Relaxed surfaces of OsIr5Ni10Te32 (C2)

Miller indices refer to the conventional cell with roughly a = 27.1 Å, b = 15.7 Å, c = 5.5 Å, beta = 90.1°. A slab's termination, or an adsorbate's site, needn't be the most stable one. Unless it was free, the lattice is the bulk crystal's, which may come from another functional.

A (001) slab with H added as an adsorbate (1 H, 10 Ir, 20 Ni, 2 Os and 64 Te atoms), relaxed in r2SCAN with the first 48 atoms held:
97
Lattice="15.6665 0 0 -7.8192 13.5757 0 0 0 22.6105" pbc="T T F"
Te 5.893 12.457 5.942
Te 3.906 2.172 6.013
Te 7.929 2.237 5.964
Te 0.036 2.359 5.985
Te -1.937 5.587 5.969
Te 2.101 5.592 5.997
Te 9.763 5.571 6.015
Te 5.912 5.741 5.997
Te 3.866 8.966 5.994
Te 7.964 9.018 6.011
Te -3.856 9.06 6.028
Te 0.016 9.106 6.018
Te -5.776 12.389 6.001
Te -1.938 12.404 6.022
Te 2.102 12.378 6.017
Te 11.804 2.23 6.078
Os 0.081 0.047 7.22
Ni 9.85 3.346 7.34
Ni -1.943 3.377 7.339
Ni 2.012 3.382 7.315
Ir 5.906 3.407 7.302
Ir 0.084 6.755 7.294
Ni 3.965 6.767 7.331
Ni 7.884 6.772 7.323
Ir 11.745 6.751 7.339
Ir 5.891 10.122 7.283
Ni -5.812 10.167 7.336
Ni -1.934 10.162 7.345
Ni 1.997 10.156 7.325
Ni -3.839 13.531 7.337
Ir 0.086 13.511 7.333
Ni 3.978 13.567 7.337
Te 2.066 1.139 8.594
Te 9.86 1.123 8.639
Te 13.74 1.111 8.619
Te 0.033 4.442 8.569
Te 3.919 4.544 8.607
Te 7.93 4.518 8.564
Te 11.779 4.466 8.648
Te 5.921 7.834 8.599
Te 2.062 7.918 8.603
Te 9.775 7.935 8.63
Te 0.035 11.215 8.629
Te -3.877 11.294 8.558
Te 3.927 11.323 8.567
Te 7.877 11.317 8.619
Te 5.932 1.116 8.659
Te -1.915 7.887 8.655
Te 7.863 2.259 11.449
Te 3.921 2.232 11.536
Te 11.774 2.27 11.55
Te 2.054 5.636 11.5
Te 9.772 5.614 11.472
Te -1.922 5.667 11.454
Te 5.909 5.719 11.502
Te 3.911 9.028 11.51
Te -3.886 9.093 11.476
Te 0.028 9.103 11.549
Te -1.949 12.421 11.463
Te 2.074 12.413 11.477
Te 0.025 2.291 11.644
Te 7.926 9.027 11.552
Te -5.873 12.463 11.627
Te 5.978 12.491 11.615
Ni 11.764 0.035 12.795
Ni 2.015 3.411 12.812
Ir 5.892 3.426 12.813
Ni 9.832 3.384 12.763
Ni 13.692 3.407 12.8
Ir 0.076 6.793 12.816
Ni 3.957 6.794 12.768
Ni 7.877 6.772 12.786
Ir 11.738 6.801 12.769
Ir 5.911 10.129 12.848
Ni -5.828 10.184 12.81
Ni -1.945 10.184 12.77
Ni 2.007 10.191 12.787
Ir 0.059 13.524 12.763
Ni -3.843 13.568 12.792
Os 0.054 0.061 13.222
Te -3.864 11.314 14.048
Te 5.901 1.093 14.148
Te 9.822 1.17 14.088
Te 0.006 4.458 14.105
Te 7.955 4.538 14.099
Te 11.771 4.509 14.096
Te 3.882 4.609 14.116
Te 5.904 7.786 14.114
Te -1.948 7.966 14.144
Te 2.1 7.968 14.108
Te 9.755 7.957 14.104
Te 0.028 11.22 14.089
Te 3.897 11.377 14.113
Te 2.219 1.25 14.18
Te 13.56 1.22 14.179
Te 7.927 11.175 14.259
H 0.077 0.123 14.818

A (001) slab with S added as an adsorbate (10 Ir, 20 Ni, 2 Os, 1 S and 64 Te atoms), relaxed in r2SCAN with the first 48 atoms held:
97
Lattice="15.6665 0 0 -7.8192 13.5757 0 0 0 22.6105" pbc="T T F"
Te 5.893 12.457 5.942
Te 3.906 2.172 6.013
Te 7.929 2.237 5.964
Te 0.036 2.359 5.985
Te -1.937 5.587 5.969
Te 2.101 5.592 5.997
Te 9.763 5.571 6.015
Te 5.912 5.741 5.997
Te 3.866 8.966 5.994
Te 7.964 9.018 6.011
Te -3.856 9.06 6.028
Te 0.016 9.106 6.018
Te -5.776 12.389 6.001
Te -1.938 12.404 6.022
Te 2.102 12.378 6.017
Te 11.804 2.23 6.078
Os 0.081 0.047 7.22
Ni 9.85 3.346 7.34
Ni -1.943 3.377 7.339
Ni 2.012 3.382 7.315
Ir 5.906 3.407 7.302
Ir 0.084 6.755 7.294
Ni 3.965 6.767 7.331
Ni 7.884 6.772 7.323
Ir 11.745 6.751 7.339
Ir 5.891 10.122 7.283
Ni -5.812 10.167 7.336
Ni -1.934 10.162 7.345
Ni 1.997 10.156 7.325
Ni -3.839 13.531 7.337
Ir 0.086 13.511 7.333
Ni 3.978 13.567 7.337
Te 2.066 1.139 8.594
Te 9.86 1.123 8.639
Te 13.74 1.111 8.619
Te 0.033 4.442 8.569
Te 3.919 4.544 8.607
Te 7.93 4.518 8.564
Te 11.779 4.466 8.648
Te 5.921 7.834 8.599
Te 2.062 7.918 8.603
Te 9.775 7.935 8.63
Te 0.035 11.215 8.629
Te -3.877 11.294 8.558
Te 3.927 11.323 8.567
Te 7.877 11.317 8.619
Te 5.932 1.116 8.659
Te -1.915 7.887 8.655
Te 7.853 2.267 11.428
Te -1.943 12.393 11.419
Te 2.038 12.382 11.43
Te 2.05 5.621 11.538
Te 9.754 5.621 11.484
Te -1.947 5.655 11.496
Te 5.898 5.725 11.502
Te 3.919 9.034 11.514
Te -3.915 9.107 11.488
Te 0.015 9.088 11.52
Te 3.9 2.218 11.554
Te 11.772 2.257 11.582
Te 7.913 9.04 11.572
Te 5.994 12.513 11.635
Te 0.008 2.323 11.748
Te -5.935 12.484 11.654
Ni -1.946 10.18 12.75
Ir 0.046 13.521 12.722
Ir 5.888 3.432 12.803
Ni 9.816 3.389 12.767
Ir 0.063 6.795 12.815
Ni 3.958 6.803 12.779
Ni 7.86 6.781 12.798
Ir 11.71 6.818 12.788
Ni -5.855 10.206 12.835
Ni 1.986 10.183 12.762
Ni -3.838 13.527 12.759
Ni 3.9 13.569 12.768
Ni 2.01 3.435 12.89
Ni 13.664 3.441 12.883
Ir 5.907 10.151 12.864
Os 0.034 0.1 13.265
Te -3.861 11.312 14.04
Te 5.886 1.08 14.117
Te 9.804 1.156 14.069
Te 7.938 4.54 14.099
Te 11.714 4.541 14.141
Te 3.912 4.63 14.149
Te 5.899 7.806 14.129
Te -1.957 7.978 14.141
Te 2.087 7.977 14.101
Te 9.726 7.977 14.121
Te 0.018 11.225 14.07
Te 3.861 11.373 14.102
Te 2.259 1.281 14.241
Te 13.478 1.261 14.241
Te -0.008 4.496 14.16
Te 7.907 11.212 14.321
S 0.03 0.957 15.496

A (001) slab with S added as an adsorbate (10 Ir, 20 Ni, 2 Os, 1 S and 64 Te atoms), relaxed in r2SCAN with the first 48 atoms held:
97
Lattice="15.6665 0 0 -7.8192 13.5757 0 0 0 22.6105" pbc="T T F"
Te 5.893 12.457 5.942
Te 3.906 2.172 6.013
Te 7.929 2.237 5.964
Te 0.036 2.359 5.985
Te -1.937 5.587 5.969
Te 2.101 5.592 5.997
Te 9.763 5.571 6.015
Te 5.912 5.741 5.997
Te 3.866 8.966 5.994
Te 7.964 9.018 6.011
Te -3.856 9.06 6.028
Te 0.016 9.106 6.018
Te -5.776 12.389 6.001
Te -1.938 12.404 6.022
Te 2.102 12.378 6.017
Te 11.804 2.23 6.078
Os 0.081 0.047 7.22
Ni 9.85 3.346 7.34
Ni -1.943 3.377 7.339
Ni 2.012 3.382 7.315
Ir 5.906 3.407 7.302
Ir 0.084 6.755 7.294
Ni 3.965 6.767 7.331
Ni 7.884 6.772 7.323
Ir 11.745 6.751 7.339
Ir 5.891 10.122 7.283
Ni -5.812 10.167 7.336
Ni -1.934 10.162 7.345
Ni 1.997 10.156 7.325
Ni -3.839 13.531 7.337
Ir 0.086 13.511 7.333
Ni 3.978 13.567 7.337
Te 2.066 1.139 8.594
Te 9.86 1.123 8.639
Te 13.74 1.111 8.619
Te 0.033 4.442 8.569
Te 3.919 4.544 8.607
Te 7.93 4.518 8.564
Te 11.779 4.466 8.648
Te 5.921 7.834 8.599
Te 2.062 7.918 8.603
Te 9.775 7.935 8.63
Te 0.035 11.215 8.629
Te -3.877 11.294 8.558
Te 3.927 11.323 8.567
Te 7.877 11.317 8.619
Te 5.932 1.116 8.659
Te -1.915 7.887 8.655
Te 7.807 2.178 11.442
Te -1.887 5.598 11.382
Te 0.01 2.25 11.509
Te 11.755 2.206 11.519
Te 2.098 5.536 11.525
Te 9.741 5.552 11.482
Te 5.919 5.653 11.535
Te -3.904 9.012 11.522
Te 0.056 8.992 11.461
Te 3.963 8.958 11.533
Te -2.006 12.326 11.51
Te 2.01 12.34 11.451
Te 5.889 12.384 11.488
Te 3.86 2.089 11.597
Te -5.933 12.272 11.784
Te 7.974 9.065 11.852
Ni 13.686 3.355 12.726
Ir 11.77 6.663 12.742
Ni -1.891 10.075 12.737
Ni 1.983 10.113 12.736
Ni 1.972 3.309 12.822
Ir 5.846 3.341 12.821
Ni 9.8 3.306 12.757
Ir 0.099 6.704 12.773
Ni 3.98 6.73 12.807
Ir 0.017 13.458 12.78
Ni 3.882 13.552 12.764
Os 15.604 0.031 12.912
Ni 7.872 6.698 12.871
Ni -3.895 13.449 12.886
Ir 5.845 10.141 12.963
Ni -5.611 9.992 13.141
Te 9.78 1.109 14.082
Te 13.558 1.193 14.117
Te -0.033 4.38 14.084
Te 7.916 4.42 14.125
Te 11.774 4.395 14.076
Te 3.848 4.521 14.128
Te -1.913 7.855 14.105
Te 2.082 7.909 14.086
Te 0.03 11.129 14.079
Te 3.764 11.348 14.117
Te 5.871 1.031 14.189
Te 2.026 1.104 14.17
Te 5.897 7.747 14.197
Te 9.835 7.674 14.213
Te -3.659 11.249 14.163
Te 7.198 11.693 14.667
S 9.27 10.591 15.14

A (001) slab (10 Ir, 20 Ni, 2 Os and 64 Te atoms), relaxed in r2SCAN with the first 48 atoms held:
96
Lattice="15.6665 0 0 -7.8192 13.5757 0 0 0 22.6105" pbc="T T F"
Te 5.893 12.457 5.942
Te 3.906 2.172 6.013
Te 7.929 2.237 5.964
Te 0.036 2.359 5.985
Te -1.937 5.587 5.969
Te 2.101 5.592 5.997
Te 9.763 5.571 6.015
Te 5.912 5.741 5.997
Te 3.866 8.966 5.994
Te 7.964 9.018 6.011
Te -3.856 9.06 6.028
Te 0.016 9.106 6.018
Te -5.776 12.389 6.001
Te -1.938 12.404 6.022
Te 2.102 12.378 6.017
Te 11.804 2.23 6.078
Os 0.081 0.047 7.22
Ni 9.85 3.346 7.34
Ni -1.943 3.377 7.339
Ni 2.012 3.382 7.315
Ir 5.906 3.407 7.302
Ir 0.084 6.755 7.294
Ni 3.965 6.767 7.331
Ni 7.884 6.772 7.323
Ir 11.745 6.751 7.339
Ir 5.891 10.122 7.283
Ni -5.812 10.167 7.336
Ni -1.934 10.162 7.345
Ni 1.997 10.156 7.325
Ni -3.839 13.531 7.337
Ir 0.086 13.511 7.333
Ni 3.978 13.567 7.337
Te 2.066 1.139 8.594
Te 9.86 1.123 8.639
Te 13.74 1.111 8.619
Te 0.033 4.442 8.569
Te 3.919 4.544 8.607
Te 7.93 4.518 8.564
Te 11.779 4.466 8.648
Te 5.921 7.834 8.599
Te 2.062 7.918 8.603
Te 9.775 7.935 8.63
Te 0.035 11.215 8.629
Te -3.877 11.294 8.558
Te 3.927 11.323 8.567
Te 7.877 11.317 8.619
Te 5.932 1.116 8.659
Te -1.915 7.887 8.655
Te 7.879 2.223 11.479
Te 0.047 2.304 11.526
Te -1.903 5.639 11.476
Te 2.07 5.606 11.528
Te 9.791 5.571 11.502
Te 5.921 5.684 11.528
Te -3.859 9.046 11.491
Te 3.918 8.982 11.528
Te -5.806 12.401 11.496
Te -1.923 12.382 11.48
Te 2.083 12.376 11.499
Te 5.959 12.415 11.493
Te 3.92 2.189 11.559
Te 11.812 2.222 11.566
Te 7.941 8.999 11.557
Te 0.045 9.071 11.569
Ni 9.861 3.339 12.788
Ni -1.936 3.37 12.792
Ni 2.012 3.377 12.813
Ir 5.898 3.389 12.837
Ni 7.894 6.746 12.805
Ir 0.093 6.763 12.834
Ni 3.973 6.758 12.802
Ir 11.755 6.76 12.802
Ni -1.931 10.15 12.791
Ir 5.918 10.103 12.835
Ni -5.807 10.162 12.785
Ni 2.021 10.158 12.809
Ni -3.838 13.519 12.784
Ir 0.073 13.492 12.795
Ni 3.978 13.558 12.787
Os 0.083 0.031 12.872
Te -3.874 11.286 14.05
Te 9.864 1.122 14.103
Te 13.708 1.116 14.12
Te 2.106 1.15 14.132
Te 0.018 4.412 14.122
Te 7.97 4.502 14.114
Te 11.807 4.452 14.112
Te 3.883 4.558 14.136
Te 5.928 7.773 14.134
Te 2.115 7.935 14.137
Te 9.767 7.946 14.112
Te 0.041 11.183 14.115
Te 3.931 11.347 14.116
Te 5.89 1.051 14.161
Te -1.931 7.933 14.17
Te 7.944 11.27 14.177

A (001) slab (10 Ir, 20 Ni, 2 Os and 64 Te atoms), relaxed in HSE06+D4 with the first 48 atoms held:
96
Lattice="15.6665 0 0 -7.8192 13.5757 0 0 0 22.6105" pbc="T T F"
Te 5.893 12.457 5.942
Te 3.906 2.172 6.013
Te 7.929 2.237 5.964
Te 0.036 2.359 5.985
Te -1.937 5.587 5.969
Te 2.101 5.592 5.997
Te 9.763 5.571 6.015
Te 5.912 5.741 5.997
Te 3.866 8.966 5.994
Te 7.964 9.018 6.011
Te -3.856 9.06 6.028
Te 0.016 9.106 6.018
Te -5.776 12.389 6.001
Te -1.938 12.404 6.022
Te 2.102 12.378 6.017
Te 11.804 2.23 6.078
Os 0.081 0.047 7.22
Ni 9.85 3.346 7.34
Ni -1.943 3.377 7.339
Ni 2.012 3.382 7.315
Ir 5.906 3.407 7.302
Ir 0.084 6.755 7.294
Ni 3.965 6.767 7.331
Ni 7.884 6.772 7.323
Ir 11.745 6.751 7.339
Ir 5.891 10.122 7.283
Ni -5.812 10.167 7.336
Ni -1.934 10.162 7.345
Ni 1.997 10.156 7.325
Ni -3.839 13.531 7.337
Ir 0.086 13.511 7.333
Ni 3.978 13.567 7.337
Te 2.066 1.139 8.594
Te 9.86 1.123 8.639
Te 13.74 1.111 8.619
Te 0.033 4.442 8.569
Te 3.919 4.544 8.607
Te 7.93 4.518 8.564
Te 11.779 4.466 8.648
Te 5.921 7.834 8.599
Te 2.062 7.918 8.603
Te 9.775 7.935 8.63
Te 0.035 11.215 8.629
Te -3.877 11.294 8.558
Te 3.927 11.323 8.567
Te 7.877 11.317 8.619
Te 5.932 1.116 8.659
Te -1.915 7.887 8.655
Te 7.861 2.221 11.114
Te 0.034 2.307 11.143
Te 2.046 5.627 11.124
Te 9.808 5.582 11.114
Te -1.904 5.668 11.108
Te 5.924 5.66 11.122
Te 3.941 9.01 11.121
Te -3.869 9.051 11.114
Te -5.808 12.417 11.121
Te -1.911 12.378 11.106
Te 2.07 12.395 11.115
Te 5.965 12.418 11.129
Te 3.928 2.206 11.178
Te 11.807 2.231 11.188
Te 7.925 9.007 11.174
Te 0.049 9.061 11.185
Ni 3.974 6.766 12.34
Ni -1.938 3.382 12.368
Ni 2.008 3.393 12.373
Ir 5.896 3.392 12.438
Ni 9.857 3.35 12.367
Ni 7.888 6.744 12.366
Ir 0.092 6.769 12.44
Ir 11.754 6.773 12.4
Ir 5.918 10.11 12.435
Ni -5.813 10.167 12.361
Ni -1.926 10.151 12.371
Ni 2.029 10.162 12.373
Ni -3.836 13.529 12.359
Ir 0.073 13.497 12.398
Ni 3.974 13.563 12.367
Os 0.082 0.042 12.467
Te -3.875 11.293 13.578
Te 5.88 1.052 13.718
Te 9.869 1.139 13.653
Te 13.699 1.128 13.658
Te 2.117 1.174 13.66
Te 0.022 4.403 13.658
Te 7.974 4.518 13.658
Te 11.804 4.454 13.658
Te 3.869 4.583 13.662
Te 5.92 7.758 13.66
Te 2.138 7.944 13.663
Te -1.932 7.951 13.726
Te 9.742 7.95 13.653
Te 0.054 11.172 13.658
Te 7.954 11.274 13.721
Te 3.921 11.355 13.657

A (001) slab with H added as an adsorbate (1 H, 10 Ir, 20 Ni, 2 Os and 64 Te atoms), relaxed in HSE06+D4 with the first 48 atoms held:
97
Lattice="15.6665 0 0 -7.8192 13.5757 0 0 0 22.6105" pbc="T T F"
Te 5.893 12.457 5.942
Te 3.906 2.172 6.013
Te 7.929 2.237 5.964
Te 0.036 2.359 5.985
Te -1.937 5.587 5.969
Te 2.101 5.592 5.997
Te 9.763 5.571 6.015
Te 5.912 5.741 5.997
Te 3.866 8.966 5.994
Te 7.964 9.018 6.011
Te -3.856 9.06 6.028
Te 0.016 9.106 6.018
Te -5.776 12.389 6.001
Te -1.938 12.404 6.022
Te 2.102 12.378 6.017
Te 11.804 2.23 6.078
Os 0.081 0.047 7.22
Ni 9.85 3.346 7.34
Ni -1.943 3.377 7.339
Ni 2.012 3.382 7.315
Ir 5.906 3.407 7.302
Ir 0.084 6.755 7.294
Ni 3.965 6.767 7.331
Ni 7.884 6.772 7.323
Ir 11.745 6.751 7.339
Ir 5.891 10.122 7.283
Ni -5.812 10.167 7.336
Ni -1.934 10.162 7.345
Ni 1.997 10.156 7.325
Ni -3.839 13.531 7.337
Ir 0.086 13.511 7.333
Ni 3.978 13.567 7.337
Te 2.066 1.139 8.594
Te 9.86 1.123 8.639
Te 13.74 1.111 8.619
Te 0.033 4.442 8.569
Te 3.919 4.544 8.607
Te 7.93 4.518 8.564
Te 11.779 4.466 8.648
Te 5.921 7.834 8.599
Te 2.062 7.918 8.603
Te 9.775 7.935 8.63
Te 0.035 11.215 8.629
Te -3.877 11.294 8.558
Te 3.927 11.323 8.567
Te 7.877 11.317 8.619
Te 5.932 1.116 8.659
Te -1.915 7.887 8.655
Te 7.857 2.232 11.109
Te 2.038 5.634 11.118
Te 9.798 5.594 11.109
Te -1.914 5.668 11.107
Te 5.922 5.668 11.12
Te 3.931 9.017 11.119
Te -3.877 9.06 11.113
Te -1.92 12.388 11.102
Te 2.061 12.401 11.109
Te 3.941 2.222 11.164
Te 0.026 2.283 11.208
Te 11.779 2.251 11.172
Te 7.916 9.003 11.17
Te 0.04 9.067 11.182
Te -5.838 12.432 11.196
Te 5.976 12.444 11.198
Ni 3.965 6.774 12.336
Ni 11.77 0.004 12.365
Ni 2.011 3.402 12.372
Ir 5.895 3.403 12.439
Ni 9.843 3.365 12.365
Ni 13.708 3.39 12.372
Ni 7.879 6.748 12.369
Ir 0.083 6.775 12.439
Ir 11.746 6.781 12.397
Ir 5.912 10.108 12.443
Ni -5.821 10.161 12.376
Ni -1.93 10.157 12.369
Ni 2.018 10.168 12.372
Ni -3.832 13.542 12.363
Ir 0.066 13.505 12.393
Os 0.067 0.038 12.706
Te 9.849 1.15 13.65
Te -3.865 11.293 13.583
Te 5.887 1.06 13.72
Te 2.214 1.232 13.68
Te 13.583 1.188 13.686
Te 0.016 4.419 13.658
Te 7.969 4.527 13.666
Te 11.79 4.473 13.659
Te 3.866 4.6 13.662
Te 5.905 7.756 13.659
Te 9.74 7.945 13.658
Te -1.94 7.958 13.726
Te 2.128 7.952 13.661
Te 0.045 11.181 13.656
Te 3.902 11.359 13.659
Te 7.947 11.173 13.775
H 0.09 0.102 14.298

A (001) slab with S added as an adsorbate (10 Ir, 20 Ni, 2 Os, 1 S and 64 Te atoms), relaxed in HSE06+D4 with the first 48 atoms held:
97
Lattice="15.6665 0 0 -7.8192 13.5757 0 0 0 22.6105" pbc="T T F"
Te 5.893 12.457 5.942
Te 3.906 2.172 6.013
Te 7.929 2.237 5.964
Te 0.036 2.359 5.985
Te -1.937 5.587 5.969
Te 2.101 5.592 5.997
Te 9.763 5.571 6.015
Te 5.912 5.741 5.997
Te 3.866 8.966 5.994
Te 7.964 9.018 6.011
Te -3.856 9.06 6.028
Te 0.016 9.106 6.018
Te -5.776 12.389 6.001
Te -1.938 12.404 6.022
Te 2.102 12.378 6.017
Te 11.804 2.23 6.078
Os 0.081 0.047 7.22
Ni 9.85 3.346 7.34
Ni -1.943 3.377 7.339
Ni 2.012 3.382 7.315
Ir 5.906 3.407 7.302
Ir 0.084 6.755 7.294
Ni 3.965 6.767 7.331
Ni 7.884 6.772 7.323
Ir 11.745 6.751 7.339
Ir 5.891 10.122 7.283
Ni -5.812 10.167 7.336
Ni -1.934 10.162 7.345
Ni 1.997 10.156 7.325
Ni -3.839 13.531 7.337
Ir 0.086 13.511 7.333
Ni 3.978 13.567 7.337
Te 2.066 1.139 8.594
Te 9.86 1.123 8.639
Te 13.74 1.111 8.619
Te 0.033 4.442 8.569
Te 3.919 4.544 8.607
Te 7.93 4.518 8.564
Te 11.779 4.466 8.648
Te 5.921 7.834 8.599
Te 2.062 7.918 8.603
Te 9.775 7.935 8.63
Te 0.035 11.215 8.629
Te -3.877 11.294 8.558
Te 3.927 11.323 8.567
Te 7.877 11.317 8.619
Te 5.932 1.116 8.659
Te -1.915 7.887 8.655
Te 7.861 2.225 11.095
Te -1.93 5.646 11.139
Te 9.789 5.596 11.113
Te 5.926 5.664 11.119
Te 3.95 9.011 11.12
Te -3.892 9.069 11.118
Te -1.89 12.344 11.074
Te 2.024 12.341 11.079
Te 3.942 2.2 11.169
Te 11.78 2.226 11.19
Te 2.048 5.608 11.151
Te 0.038 9.031 11.158
Te 7.916 9.014 11.185
Te -5.882 12.452 11.209
Te 5.999 12.46 11.202
Te 0.022 2.309 11.281
Ni 3.975 6.772 12.343
Ni -3.813 13.497 12.329
Ni 3.917 13.533 12.336
Ni 2.017 3.41 12.433
Ir 5.906 3.397 12.43
Ni 9.838 3.361 12.363
Ni 13.695 3.41 12.434
Ir 0.079 6.758 12.438
Ni 7.875 6.752 12.375
Ir 11.73 6.792 12.405
Ni -1.917 10.138 12.354
Ni 2.005 10.138 12.354
Ni -5.833 10.181 12.394
Ir 0.068 13.485 12.368
Ir 5.917 10.126 12.452
Os 0.058 0.071 12.735
Te 9.85 1.132 13.634
Te -3.846 11.286 13.575
Te 3.874 11.348 13.643
Te 5.883 1.04 13.693
Te 2.247 1.247 13.729
Te 13.535 1.218 13.737
Te 0.014 4.43 13.692
Te 7.968 4.525 13.665
Te 11.749 4.493 13.689
Te 3.904 4.607 13.686
Te 5.909 7.771 13.667
Te 2.125 7.942 13.658
Te -1.94 7.954 13.72
Te 9.725 7.96 13.667
Te 0.047 11.167 13.652
Te 7.939 11.207 13.825
S 0.05 0.901 14.972
